Relaxed surfaces of LiOK (P4/nmm)

Miller indices refer to the conventional cell with roughly a = 3.5 Å, c = 6.3 Å. A slab's termination, or an adsorbate's site, needn't be the most stable one. Unless it was free, the lattice is the bulk crystal's, which may come from another functional.

A (001) slab (4 K, 4 Li and 4 O atoms), relaxed in r2SCAN:
12
Lattice="3.5428 0 0 0 3.5428 0 0 0 26.0178" pbc="T T F"
K 2.657 2.657 7.802
O 0.886 0.886 8.915
Li 2.657 0.886 9.913
Li 0.886 2.657 9.913
O 2.657 2.657 10.935
K 0.886 0.886 11.992
K 2.657 2.657 14.025
O 0.886 0.886 15.083
Li 2.657 0.886 16.105
Li 0.886 2.657 16.105
O 2.657 2.657 17.103
K 0.886 0.886 18.216

A (001) slab (6 K, 6 Li and 6 O atoms), relaxed in r2SCAN with the first 6 atoms held:
18
Lattice="3.5428 0 0 0 3.5428 0 0 0 32.3284" pbc="T T F"
K 2.657 2.657 14.091
O 0.886 0.886 15.145
Li 2.657 0.886 16.164
Li 0.886 2.657 16.164
O 2.657 2.657 17.183
K 0.886 0.886 18.238
K 2.657 2.657 7.884
O 0.886 0.886 8.996
Li 2.657 0.886 9.993
Li 0.886 2.657 9.993
O 2.657 2.657 11.013
K 0.886 0.886 12.07
K 2.657 2.657 20.259
O 0.886 0.886 21.315
Li 2.657 0.886 22.335
Li 0.886 2.657 22.335
O 2.657 2.657 23.332
K 0.886 0.886 24.445
